Relaxed crystal structures

CsGaCl4 (I41/a), relaxed in PBE:
{"group": "I4_1/a", "origin": 2, "cell": {"a": 7.065, "c": 17.873}, "sites": [["Ga", "4a", 0, 0.25, 0.125], ["Cs", "4b", 0, 0.25, 0.625], ["Cl", "16f", 0.0921, 0.0091, 0.1949]]}

TlGaCl4 (I41/a), relaxed in PBE:
{"group": "I4_1/a", "origin": 2, "cell": {"a": 6.803, "c": 16.731}, "sites": [["Ga", "4a", 0, 0.25, 0.125], ["Tl", "4b", 0, 0.25, 0.625], ["Cl", "16f", 0.127, 0.0119, 0.1989]]}

CsGaCl4 (P-421c), relaxed in PBE:
{"group": "P-42_1c", "cell": {"a": 7.15, "c": 9.098}, "sites": [["Ga", "2a", 0, 0, 0], ["Cs", "2b", 0, 0, 0.5], ["Cl", "8e", 0.2318, 0.0958, 0.1417]]}

CsGaCl4 (P4/nbm), relaxed in PBE:
{"group": "P4/nbm", "origin": 2, "cell": {"a": 8.993, "c": 7.496}, "sites": [["Cs", "2a", 0.25, 0.25, 0], ["Ga", "2c", 0.75, 0.25, 0], ["Cl", "8m", 0.6092, 0.3908, 0.1727]]}

CsGaCl4 (Ccce), relaxed in PBE:
{"group": "Ccce", "origin": 1, "cell": {"a": 9.44, "b": 10.946, "c": 9.041}, "sites": [["Ga", "4a", 0, 0, 0], ["Cs", "4b", 0, 0, 0.5], ["Cl", "16i", 0.1345, 0.1171, 0.1405]]}

CsGaCl4 (I41/amd), relaxed in PBE:
{"group": "I4_1/amd", "origin": 2, "cell": {"a": 10.659, "c": 8.87}, "sites": [["Cs", "4a", 0, 0.75, 0.125], ["Ga", "4b", 0, 0.25, 0.375], ["Cl", "16h", 0, 0.0832, 0.227]]}

CsGa2Cl7 (C2), relaxed in PBE:
{"group": "C2", "cell": {"a": 13.835, "b": 12.599, "c": 6.9, "beta": 130.34}, "sites": [["Cs", "2a", 0, 0.407, 0], ["Ga", "4c", 0.1844, 0.7755, 0.2296], ["Cl", "2a", 0, -0.1202, 0], ["Cl", "4c", 0.3229, -0.1113, 0.2958], ["Cl", "4c", 0.1464, 0.6417, -0.009], ["Cl", "4c", 0.2289, 0.733, 0.5851]]}

CsGaCl4 (I-42m), relaxed in PBE:
{"group": "I-42m", "cell": {"a": 7.339, "c": 9.074}, "sites": [["Cs", "2a", 0, 0, 0], ["Ga", "2b", 0, 0, 0.5], ["Cl", "8i", 0.1716, 0.1716, 0.356]]}

BaGaCl5 (P4/nbm), relaxed in PBE:
{"group": "P4/nbm", "origin": 2, "cell": {"a": 8.796, "c": 5.921}, "sites": [["Ba", "2a", 0.25, 0.25, 0], ["Ga", "2c", 0.75, 0.25, 0], ["Cl", "8m", 0.6029, 0.3971, 0.2072], ["Cl", "2b", 0.25, 0.25, 0.5]]}
